Relaxed structures from a DFT study of interstitial He at the intrinsic stacking fault on (111) in GaP (F-43m)

They can include metastable forms, forms that only their symmetry keeps from distorting, and reference structures, such as a clean host or a free molecule. Many lattices were held, and may come from another functional. Learned potentials proposed many of the starting structures, and made any amorphous part.

A periodic cell with the fault and a point defect at one site (96 Ga, 1 He and 96 P atoms), relaxed in r2SCAN:
193
Lattice="11.5961 -6.695 0 0 13.3901 0 0 0 25.2799" pbc="T T T"
P 3.864 -0.001 2.349
P 7.731 -0.002 2.349
P 1.931 3.346 2.35
P 9.663 3.346 2.348
P -0.001 6.693 2.349
P 3.864 6.693 2.349
P 7.73 6.694 2.349
P 1.932 10.041 2.349
P 5.798 -3.348 2.35
P 9.663 -3.349 2.35
P 5.797 3.346 2.35
P -0.001 13.389 2.351
Ga 7.731 -4.465 3.139
Ga 1.932 -1.117 3.139
Ga 5.798 -1.116 3.138
Ga 9.664 -1.117 3.139
Ga 0 2.23 3.141
Ga 3.865 2.231 3.139
Ga 7.73 2.23 3.136
Ga 1.932 5.578 3.138
Ga 5.798 5.578 3.138
Ga 9.663 5.578 3.138
Ga 0 8.925 3.137
Ga 3.865 8.926 3.137
P 7.73 -4.464 5.506
P 5.798 -1.117 5.505
P 9.663 -1.117 5.506
P -0.001 2.231 5.508
P 3.864 2.231 5.506
P 7.73 2.231 5.502
P 1.931 5.578 5.506
P 5.797 5.578 5.505
P 9.663 5.579 5.506
P -0.001 8.926 5.504
P 3.865 8.926 5.503
P 1.931 12.274 5.506
Ga 9.663 -5.58 6.297
Ga 7.73 -2.232 6.294
Ga 1.932 1.115 6.298
Ga 5.798 1.115 6.291
Ga 9.662 1.116 6.292
Ga 0 4.462 6.297
Ga 3.864 4.463 6.294
Ga 7.73 4.462 6.292
Ga 1.933 7.811 6.291
Ga 5.797 7.81 6.292
Ga -0.001 11.157 6.294
Ga 3.865 11.157 6.292
P 9.664 -5.579 8.663
P 7.73 -2.232 8.66
P 11.595 -2.232 8.664
P 1.93 1.115 8.665
P 5.799 1.116 8.656
P 9.661 1.117 8.657
P 3.864 4.463 8.66
P 7.729 4.461 8.657
P 11.595 4.463 8.66
P 1.933 7.812 8.656
P 5.795 7.811 8.657
P 3.865 11.156 8.657
Ga 3.868 -0.002 9.445
Ga -0.001 6.699 9.444
Ga 7.727 6.693 9.445
Ga 5.797 -3.348 9.453
Ga 9.661 -3.347 9.46
Ga 7.73 0 9.454
Ga 1.933 3.348 9.46
Ga 5.796 3.347 9.452
Ga 9.662 3.348 9.454
Ga 3.864 6.695 9.453
Ga 11.595 6.692 9.462
Ga 1.932 10.043 9.454
P 9.663 -3.348 11.836
P 0 0.001 11.838
P 3.889 -0.012 11.821
P 7.735 0 11.831
P 1.931 3.349 11.837
P 5.795 3.345 11.83
P 9.66 3.352 11.831
P 0 6.722 11.821
P 3.86 6.696 11.831
P 7.707 6.684 11.821
P 1.934 10.047 11.831
P 5.799 10.04 11.831
Ga 7.731 -2.233 12.627
Ga 11.594 -2.188 12.619
Ga 1.969 1.096 12.618
Ga 5.807 1.116 12.63
Ga 9.66 1.124 12.63
Ga 3.864 4.463 12.626
Ga 7.725 4.458 12.629
Ga 11.595 4.466 12.627
Ga 1.935 7.819 12.63
Ga 5.789 7.811 12.63
Ga 9.626 7.79 12.62
Ga 3.869 11.153 12.63
He 11.594 -4.464 13.706
P 3.869 -2.233 15.007
P 7.729 -2.23 15.004
P 1.961 1.101 15.011
P 5.802 1.115 15.006
P 9.662 1.122 15.007
P -0.001 4.499 15.011
P 3.866 4.465 15.003
P 7.725 4.461 15.006
P 11.595 4.464 15.004
P 1.932 7.818 15.006
P 5.793 7.81 15.007
P 9.634 7.795 15.012
Ga 5.799 -3.349 15.798
Ga 9.662 -3.346 15.788
Ga 0 0.002 15.79
Ga 3.881 -0.007 15.809
Ga 7.734 0 15.796
Ga 1.932 3.349 15.788
Ga 5.795 3.346 15.798
Ga 9.661 3.352 15.796
Ga -0.001 6.716 15.81
Ga 3.861 6.696 15.796
Ga 7.714 6.687 15.809
Ga 1.933 10.048 15.796
P 5.797 -3.348 18.164
P 9.662 -3.347 18.157
P -0.001 0.001 18.158
P 3.869 -0.002 18.171
P 7.73 0 18.163
P 11.595 0.007 18.172
P 1.93 3.348 18.157
P 5.796 3.348 18.164
P 9.662 3.35 18.162
P 3.862 6.695 18.163
P 7.724 6.693 18.171
P 1.932 10.045 18.162
Ga 11.594 -4.463 18.948
Ga 7.73 -4.462 18.951
Ga 1.931 -1.114 18.951
Ga 5.801 -1.118 18.956
Ga 9.662 -1.116 18.951
Ga 3.862 2.233 18.951
Ga 7.729 2.232 18.951
Ga 11.595 2.238 18.956
Ga 1.931 5.579 18.951
Ga 5.792 5.578 18.956
Ga 9.663 5.58 18.951
Ga 3.863 8.927 18.952
P 7.73 -4.463 21.318
P 11.595 -4.464 21.316
P 1.931 -1.115 21.318
P 5.799 -1.117 21.322
P 9.662 -1.117 21.318
P 3.863 2.232 21.319
P 7.729 2.232 21.318
P 11.595 2.234 21.321
P 1.931 5.578 21.318
P 5.795 5.578 21.322
P 9.662 5.579 21.318
P 3.864 8.927 21.319
Ga 9.662 -5.579 22.107
Ga 3.864 -2.231 22.107
Ga 7.731 -2.233 22.11
Ga 11.595 -2.233 22.107
Ga 1.931 1.116 22.107
Ga 5.797 1.116 22.107
Ga 9.662 1.116 22.107
Ga 3.862 4.463 22.11
Ga 7.73 4.463 22.107
Ga 1.931 7.811 22.107
Ga 5.797 7.811 22.107
Ga -0.001 11.16 22.109
P 9.664 -5.58 24.474
P 3.865 -2.233 24.474
P 7.731 -2.233 24.476
P 1.932 1.115 24.474
P 5.798 1.115 24.474
P 9.663 1.115 24.474
P 0 4.462 24.473
P 3.865 4.462 24.476
P 7.73 4.462 24.474
P 1.933 7.81 24.474
P 5.798 7.81 24.474
P 0 11.158 24.475
Ga 5.798 -3.348 25.263
Ga 9.665 -3.348 25.264
Ga 0 0 25.263
Ga 3.866 -0.001 25.262
Ga 7.731 -0.001 25.262
Ga 1.933 3.346 25.263
Ga 5.798 3.346 25.263
Ga 9.664 3.347 25.262
Ga 0 6.694 25.262
Ga 3.866 6.694 25.262
Ga 7.731 6.694 25.262
Ga 1.933 10.042 25.262

A periodic cell with the fault and a point defect at one site (96 Ga, 1 He and 96 P atoms), relaxed in r2SCAN:
193
Lattice="11.5961 -6.695 0 0 13.3901 0 0 0 25.2799" pbc="T T T"
P 9.664 -3.347 2.35
P 1.932 10.043 2.35
P 5.798 -3.347 2.351
P -0.001 -0.001 2.352
P 3.865 0.001 2.351
P 7.731 0 2.353
P 1.932 3.347 2.35
P 5.798 3.348 2.35
P 9.662 3.348 2.35
P 0 6.695 2.35
P 3.865 6.696 2.351
P 7.73 6.695 2.35
Ga 7.731 -4.463 3.138
Ga 1.933 -1.116 3.139
Ga 5.798 -1.116 3.14
Ga 9.664 -1.116 3.139
Ga 0 2.232 3.139
Ga 3.865 2.232 3.139
Ga 7.73 2.233 3.14
Ga 1.932 5.579 3.138
Ga 5.797 5.58 3.139
Ga 9.662 5.579 3.14
Ga -0.001 8.927 3.138
Ga 3.865 8.928 3.139
P 7.73 -4.464 5.504
P 1.932 -1.116 5.506
P 5.797 -1.116 5.506
P 9.663 -1.116 5.505
P 0 2.231 5.506
P 3.865 2.232 5.506
P 7.729 2.232 5.506
P 11.595 2.231 5.504
P 1.931 5.578 5.505
P 5.797 5.579 5.506
P 9.662 5.579 5.506
P 3.864 8.927 5.505
Ga 9.663 -5.579 6.292
Ga 3.864 -2.232 6.294
Ga 7.73 -2.232 6.292
Ga 1.933 1.116 6.295
Ga 5.797 1.115 6.295
Ga 9.662 1.116 6.293
Ga -0.001 4.463 6.294
Ga 3.864 4.463 6.294
Ga 7.73 4.464 6.295
Ga 1.932 7.811 6.292
Ga 5.797 7.81 6.292
Ga 0 11.158 6.292
P 7.729 -2.233 8.657
P 11.595 -2.233 8.66
P 1.932 1.115 8.661
P 5.796 1.115 8.661
P 9.662 1.115 8.658
P 3.864 4.462 8.66
P 7.729 4.463 8.66
P 1.931 7.81 8.657
P 5.797 7.81 8.657
P 9.662 7.81 8.657
P -0.001 11.157 8.657
P 3.864 11.157 8.66
Ga 9.661 -3.349 9.451
Ga 3.864 -0.002 9.456
Ga 7.73 -0.002 9.451
Ga 11.594 0 9.45
Ga 1.931 3.347 9.456
Ga 5.797 3.347 9.455
Ga 9.663 3.347 9.451
Ga 3.864 6.695 9.451
Ga 7.73 6.695 9.451
Ga 11.595 6.694 9.45
Ga 1.931 10.04 9.451
Ga 5.797 10.041 9.45
P 5.798 -3.348 11.827
P 9.66 -3.348 11.827
P 3.864 0.001 11.833
P 7.732 -0.001 11.827
P 11.594 0.002 11.827
P 1.931 3.348 11.833
P 5.797 3.348 11.833
P 9.664 3.347 11.827
P 3.864 6.698 11.828
P 7.73 6.697 11.828
P 11.593 6.694 11.827
P 1.929 10.042 11.827
Ga 9.663 -5.579 12.626
Ga 7.728 -2.232 12.626
Ga 11.591 -2.23 12.618
Ga 1.927 1.114 12.627
Ga 5.801 1.114 12.627
Ga 9.662 1.116 12.626
Ga 3.864 4.469 12.627
Ga 7.732 4.465 12.617
Ga 11.595 4.464 12.626
Ga 1.93 7.811 12.626
Ga 5.797 7.811 12.626
Ga 3.863 11.155 12.618
P 9.664 -5.576 15.003
P 7.725 -2.231 15.003
P 11.57 -2.217 14.995
P 1.925 1.113 15
P 5.802 1.112 15
P 9.66 1.119 15.003
P 3.863 4.471 15
P 7.753 4.478 14.994
P 1.928 7.808 15.003
P 5.798 7.809 15.003
P 3.863 11.131 14.995
P 0.002 11.16 15.003
Ga 11.594 -6.694 15.797
Ga 9.653 -3.348 15.797
Ga 3.864 -0.044 15.782
Ga 7.729 0.001 15.793
Ga 11.59 0.008 15.799
Ga 9.671 3.348 15.797
Ga 1.892 3.37 15.782
Ga 5.835 3.37 15.783
Ga 3.863 6.696 15.793
Ga 7.733 6.703 15.797
Ga 1.925 10.035 15.797
Ga 5.801 10.036 15.799
He 3.866 2.234 16.589
P 9.659 -3.346 18.163
P 0.001 0.002 18.164
P 3.863 -0.008 18.169
P 7.727 0.003 18.161
P 11.592 0.002 18.164
P 9.664 3.349 18.163
P 1.923 3.352 18.171
P 5.804 3.352 18.17
P 3.864 6.693 18.161
P 7.731 6.697 18.163
P 1.931 10.039 18.163
P 5.796 10.041 18.164
Ga 7.728 -4.463 18.952
Ga 11.591 -4.46 18.954
Ga 5.796 -1.118 18.954
Ga 9.658 -1.113 18.951
Ga 3.863 2.232 19
Ga 7.731 2.235 18.954
Ga 11.594 2.233 18.953
Ga 1.928 5.581 18.953
Ga 5.8 5.58 18.954
Ga 9.665 5.582 18.951
Ga 3.863 8.923 18.951
Ga 1.932 12.27 18.954
P 7.729 -4.462 21.32
P 11.592 -4.463 21.321
P 5.798 -1.117 21.321
P 9.662 -1.116 21.318
P 7.73 2.232 21.321
P 11.594 2.232 21.32
P 1.931 5.582 21.32
P 5.797 5.582 21.321
P 9.662 5.58 21.318
P 3.864 8.928 21.318
P 1.929 12.273 21.321
P 3.863 2.231 21.351
Ga 3.863 -2.231 22.109
Ga 7.731 -2.231 22.11
Ga 11.595 -2.231 22.108
Ga 1.924 1.112 22.115
Ga 5.803 1.111 22.116
Ga 9.662 1.116 22.109
Ga 3.863 4.472 22.115
Ga 7.729 4.464 22.108
Ga 11.593 4.463 22.109
Ga 1.932 7.813 22.109
Ga 5.796 7.813 22.109
Ga 9.66 7.811 22.109
P 9.663 -5.578 24.476
P 3.865 -2.232 24.475
P 7.731 -2.231 24.476
P 1.93 1.114 24.48
P 5.799 1.115 24.48
P 9.663 1.116 24.476
P 0.001 4.464 24.474
P 3.865 4.466 24.479
P 7.731 4.464 24.475
P 1.933 7.811 24.475
P 5.799 7.812 24.476
P -0.001 11.158 24.476
Ga 5.798 -3.347 25.265
Ga 9.664 -3.347 25.263
Ga 3.865 -0.001 25.265
Ga 7.732 -0.001 25.267
Ga 1.932 3.347 25.264
Ga 5.799 3.348 25.263
Ga 9.663 3.347 25.264
Ga 0 6.695 25.264
Ga 3.866 6.697 25.265
Ga 7.731 6.695 25.264
Ga 11.594 6.694 25.266
Ga 1.933 10.042 25.263

A periodic cell with the fault and a point defect at one site (96 Ga, 1 He and 96 P atoms), relaxed in r2SCAN:
193
Lattice="11.5961 -6.695 0 0 13.3901 0 0 0 25.2799" pbc="T T T"
He 3.868 2.233 0.772
P 7.728 0.001 2.35
P 3.866 6.691 2.35
P 9.661 -3.347 2.351
P 0.002 0 2.351
P 3.865 -0.009 2.357
P 11.594 0 2.352
P 9.666 3.347 2.351
P 1.926 3.35 2.358
P 5.805 3.35 2.357
P 7.733 6.695 2.351
P 1.933 10.038 2.351
P 5.798 10.039 2.352
Ga 7.731 -4.464 3.141
Ga 11.593 -4.462 3.142
Ga 5.797 -1.12 3.141
Ga 9.66 -1.115 3.139
Ga 7.733 2.234 3.142
Ga 1.931 5.579 3.142
Ga 5.802 5.579 3.141
Ga 9.666 5.579 3.139
Ga 0 8.925 3.141
Ga 3.866 8.922 3.139
Ga 1.934 12.269 3.141
Ga 3.866 2.23 3.188
P 7.731 -4.463 5.508
P 11.594 -4.464 5.51
P 5.799 -1.117 5.509
P 9.663 -1.116 5.507
P 3.865 2.231 5.539
P 7.732 2.232 5.509
P 1.932 5.581 5.51
P 5.798 5.581 5.509
P 9.663 5.579 5.507
P 0 8.926 5.508
P 3.865 8.927 5.507
P 1.931 12.273 5.508
Ga 3.865 -2.231 6.296
Ga 7.732 -2.232 6.298
Ga 1.926 1.111 6.304
Ga 5.805 1.111 6.303
Ga 9.664 1.115 6.298
Ga -0.001 4.463 6.297
Ga 3.865 4.472 6.304
Ga 7.731 4.464 6.296
Ga 1.933 7.813 6.298
Ga 5.798 7.812 6.297
Ga 9.662 7.81 6.298
Ga -0.001 11.157 6.297
P 9.663 -5.579 8.664
P 3.865 -2.231 8.662
P 7.73 -2.231 8.663
P 11.595 -2.231 8.663
P 1.931 1.116 8.667
P 5.799 1.116 8.667
P 9.664 1.116 8.663
P 3.864 4.466 8.667
P 7.73 4.465 8.662
P 1.932 7.813 8.663
P 5.796 7.812 8.663
P -0.001 11.159 8.663
Ga 11.595 -6.695 9.459
Ga 5.797 -3.347 9.456
Ga 9.662 -3.347 9.457
Ga 3.865 0 9.457
Ga 7.732 0 9.458
Ga 1.931 3.349 9.458
Ga 5.799 3.349 9.456
Ga 9.663 3.349 9.456
Ga 0 6.696 9.456
Ga 3.864 6.698 9.459
Ga 7.73 6.697 9.456
Ga 1.932 10.044 9.457
P 5.797 -3.348 11.833
P 9.662 -3.348 11.834
P 3.864 -0.001 11.833
P 7.731 -0.001 11.834
P 1.931 3.347 11.835
P 5.797 3.347 11.833
P 9.662 3.347 11.833
P -0.001 6.694 11.833
P 3.864 6.695 11.835
P 7.729 6.695 11.833
P 11.595 6.694 11.835
P 1.932 10.042 11.833
Ga 7.729 -2.233 12.629
Ga 11.594 -2.232 12.63
Ga 1.931 1.115 12.629
Ga 5.797 1.115 12.628
Ga 9.663 1.115 12.629
Ga 3.864 4.462 12.629
Ga 7.729 4.463 12.629
Ga 11.595 4.462 12.63
Ga 1.93 7.81 12.629
Ga 5.797 7.81 12.629
Ga 9.662 7.81 12.629
Ga 3.864 11.157 12.629
P 9.663 -5.58 15.005
P 7.73 -2.232 15.005
P 1.932 1.115 15.005
P 5.797 1.116 15.005
P 9.663 1.115 15.005
P -0.001 4.463 15.006
P 3.865 4.462 15.005
P 7.73 4.462 15.005
P 1.932 7.81 15.006
P 5.797 7.81 15.005
P 0 11.158 15.006
P 3.865 11.157 15.006
Ga 5.798 -3.348 15.797
Ga 9.662 -3.348 15.795
Ga 0 0 15.797
Ga 3.865 0 15.795
Ga 7.73 0 15.794
Ga 1.932 3.346 15.796
Ga 5.798 3.347 15.797
Ga 9.663 3.347 15.796
Ga -0.001 6.695 15.798
Ga 3.865 6.693 15.794
Ga 7.73 6.694 15.794
Ga 1.932 10.041 15.796
P 9.662 -3.347 18.161
P 0.001 0 18.161
P 3.864 0 18.161
P 7.728 0 18.159
P 11.594 0 18.162
P 1.932 3.347 18.161
P 5.797 3.347 18.162
P 9.663 3.348 18.161
P 3.865 6.692 18.159
P 7.731 6.695 18.16
P 1.932 10.041 18.161
P 5.797 10.041 18.161
Ga 7.73 -4.464 18.949
Ga 5.797 -1.117 18.948
Ga 9.66 -1.115 18.948
Ga -0.001 2.232 18.949
Ga 7.731 2.232 18.948
Ga 1.931 5.578 18.949
Ga 5.799 5.579 18.949
Ga 9.665 5.58 18.947
Ga 3.865 8.923 18.947
Ga 1.933 12.272 18.949
Ga 3.865 2.231 18.953
Ga -0.001 8.926 18.95
P 7.731 -4.463 21.316
P 5.797 -1.118 21.314
P 9.659 -1.114 21.314
P 0 2.232 21.315
P 3.865 2.231 21.319
P 7.731 2.232 21.315
P 1.931 5.579 21.316
P 5.799 5.58 21.315
P 9.668 5.581 21.314
P -0.001 8.927 21.317
P 3.865 8.921 21.314
P 1.933 12.272 21.315
Ga 9.664 -5.577 22.105
Ga 7.729 -2.232 22.106
Ga 11.591 -2.23 22.097
Ga 1.93 1.114 22.106
Ga 5.8 1.113 22.105
Ga 9.662 1.118 22.106
Ga 3.865 4.466 22.106
Ga 7.736 4.466 22.096
Ga 1.931 7.81 22.106
Ga 5.8 7.81 22.106
Ga 0.002 11.157 22.106
Ga 3.865 11.153 22.097
P 9.665 -5.577 24.473
P 7.728 -2.233 24.473
P 11.572 -2.218 24.464
P 1.925 1.112 24.469
P 5.804 1.111 24.468
P 9.662 1.118 24.473
P 3.866 4.469 24.468
P 7.756 4.476 24.463
P 1.931 7.807 24.473
P 5.8 7.807 24.473
P 3.866 11.13 24.464
P 0.004 11.157 24.474
Ga 3.865 -0.043 25.249
Ga 1.895 3.368 25.249
Ga 5.837 3.369 25.248
Ga 9.656 -3.349 25.264
Ga 7.731 -0.001 25.26
Ga 11.593 0.007 25.265
Ga 9.672 3.346 25.264
Ga 3.866 6.694 25.261
Ga 7.735 6.701 25.264
Ga 1.93 10.034 25.264
Ga 5.803 10.034 25.265
Ga -0.001 13.388 25.261

A periodic cell with the fault and a point defect at one site (96 Ga, 1 He and 96 P atoms), relaxed in r2SCAN:
193
Lattice="11.5961 -6.695 0 0 13.3901 0 0 0 25.2799" pbc="T T T"
P 5.798 -3.346 2.35
P 9.664 -3.346 2.35
P 0.001 0.002 2.349
P 7.729 0.002 2.348
P 0 6.696 2.35
P 3.865 6.695 2.348
P 7.731 6.696 2.35
P 1.933 10.043 2.35
P 3.865 0.002 2.351
P 1.933 3.349 2.351
P 5.797 3.349 2.352
P 9.663 3.349 2.35
Ga 7.731 -4.462 3.138
Ga 1.933 -1.115 3.139
Ga 5.798 -1.114 3.139
Ga 9.662 -1.113 3.136
Ga 0.001 2.233 3.139
Ga 3.865 2.233 3.142
Ga 7.73 2.233 3.139
Ga 1.933 5.581 3.139
Ga 5.798 5.58 3.139
Ga 9.665 5.582 3.136
Ga 0 8.928 3.138
Ga 3.866 8.926 3.136
P 7.732 -4.463 5.505
P 1.934 -1.115 5.506
P 5.798 -1.115 5.506
P 9.66 -1.113 5.503
P 0.002 2.232 5.506
P 3.867 2.233 5.51
P 7.731 2.232 5.506
P 1.934 5.579 5.506
P 5.799 5.579 5.506
P 9.669 5.582 5.502
P 0.001 8.927 5.506
P 3.867 8.922 5.502
Ga 9.665 -5.577 6.294
Ga 7.73 -2.231 6.294
Ga 11.593 -2.229 6.285
Ga 1.934 1.116 6.3
Ga 5.8 1.116 6.3
Ga 9.664 1.118 6.294
Ga 3.866 4.464 6.301
Ga 7.737 4.467 6.285
Ga 1.933 7.81 6.295
Ga 5.801 7.81 6.295
Ga 0.003 11.158 6.294
Ga 3.866 11.153 6.285
P 11.576 -2.22 8.65
P 7.753 4.475 8.649
P 3.867 11.133 8.649
P 9.666 -5.577 8.661
P 7.729 -2.232 8.661
P 1.934 1.115 8.666
P 5.8 1.115 8.666
P 9.662 1.118 8.661
P 3.866 4.463 8.666
P 1.932 7.807 8.661
P 5.801 7.807 8.661
P 0.004 11.157 8.66
Ga 3.867 -0.042 9.446
Ga 1.899 3.367 9.447
Ga 5.835 3.367 9.446
Ga 9.658 -3.347 9.457
Ga 0.002 -0.001 9.453
Ga 7.731 0 9.455
Ga 11.593 0.005 9.457
Ga 9.671 3.347 9.456
Ga 3.867 6.694 9.455
Ga 7.736 6.699 9.457
Ga 1.932 10.036 9.456
Ga 5.802 10.035 9.457
He 3.867 2.23 10.539
P 9.659 -3.347 11.834
P 3.866 -0.037 11.838
P 7.733 -0.003 11.833
P 11.592 0.002 11.834
P 9.668 3.348 11.834
P 1.903 3.363 11.839
P 5.828 3.363 11.839
P 3.866 6.695 11.833
P 7.736 6.696 11.835
P 1.932 10.035 11.833
P 5.798 10.035 11.834
P 0 13.387 11.832
Ga 9.666 -5.578 12.631
Ga 7.726 -2.234 12.631
Ga 11.579 -2.224 12.642
Ga 1.933 1.114 12.622
Ga 5.798 1.114 12.622
Ga 9.661 1.118 12.631
Ga 3.866 4.461 12.622
Ga 7.747 4.471 12.644
Ga 1.931 7.806 12.631
Ga 5.801 7.805 12.632
Ga 3.865 11.137 12.642
Ga 0.004 11.156 12.631
P 9.664 -5.579 15.008
P 7.728 -2.233 15.008
P 11.59 -2.23 15.015
P 1.932 1.114 15.001
P 5.796 1.115 15.001
P 9.662 1.116 15.009
P 3.865 4.46 15.001
P 7.734 4.464 15.017
P 1.931 7.807 15.008
P 5.798 7.808 15.009
P 0.001 11.157 15.008
P 3.864 11.151 15.015
Ga 9.659 -3.349 15.802
Ga 0.001 0 15.798
Ga 3.864 -0.002 15.794
Ga 7.728 0 15.796
Ga 11.594 0.001 15.803
Ga 1.932 3.346 15.794
Ga 5.797 3.346 15.797
Ga 9.666 3.346 15.802
Ga 3.865 6.691 15.796
Ga 7.732 6.696 15.802
Ga 1.931 10.038 15.801
Ga 5.798 10.039 15.803
P 11.595 -6.695 18.164
P 9.66 -3.348 18.167
P 3.863 -0.001 18.161
P 7.727 0 18.162
P 11.593 0.001 18.168
P 1.93 3.347 18.161
P 5.795 3.347 18.163
P 9.662 3.347 18.167
P 3.863 6.693 18.163
P 7.729 6.695 18.167
P 1.93 10.041 18.166
P 5.796 10.041 18.168
Ga 11.595 -4.463 18.952
Ga 1.931 -1.116 18.952
Ga 5.795 -1.116 18.952
Ga 9.659 -1.116 18.953
Ga 3.862 2.231 18.951
Ga 7.728 2.232 18.952
Ga 11.594 2.232 18.956
Ga 1.93 5.578 18.952
Ga 5.796 5.578 18.952
Ga 9.663 5.58 18.953
Ga 3.863 8.925 18.953
Ga 7.729 8.926 18.956
P 7.728 -4.462 21.322
P 11.594 -4.462 21.319
P 1.93 -1.115 21.319
P 5.795 -1.115 21.319
P 9.66 -1.114 21.32
P 3.863 2.233 21.318
P 7.727 2.233 21.319
P 11.593 2.233 21.322
P 1.93 5.58 21.319
P 5.795 5.58 21.319
P 9.661 5.58 21.32
P 3.863 8.927 21.32
Ga 9.661 -5.578 22.108
Ga 3.863 -2.231 22.108
Ga 7.728 -2.23 22.108
Ga 11.594 -2.23 22.108
Ga 1.931 1.117 22.108
Ga 5.795 1.117 22.108
Ga 9.659 1.118 22.108
Ga 3.863 4.464 22.108
Ga 7.728 4.465 22.108
Ga 11.594 4.465 22.109
Ga 1.93 7.812 22.108
Ga 5.796 7.811 22.108
P 9.663 -5.578 24.475
P 3.864 -2.23 24.475
P 7.729 -2.231 24.475
P 1.932 1.118 24.474
P 5.796 1.118 24.474
P 9.661 1.117 24.475
P -0.001 4.465 24.475
P 3.864 4.464 24.475
P 7.729 4.464 24.475
P 1.932 7.812 24.475
P 5.797 7.812 24.475
P -0.001 11.16 24.475
Ga 5.797 -3.346 25.263
Ga 9.663 -3.346 25.263
Ga 0 0.002 25.263
Ga 3.865 0.002 25.264
Ga 7.729 0.001 25.262
Ga 11.595 0.002 25.262
Ga 1.932 3.349 25.264
Ga 5.797 3.349 25.264
Ga 9.663 3.349 25.263
Ga 3.865 6.696 25.262
Ga 7.73 6.696 25.263
Ga 1.932 10.044 25.263
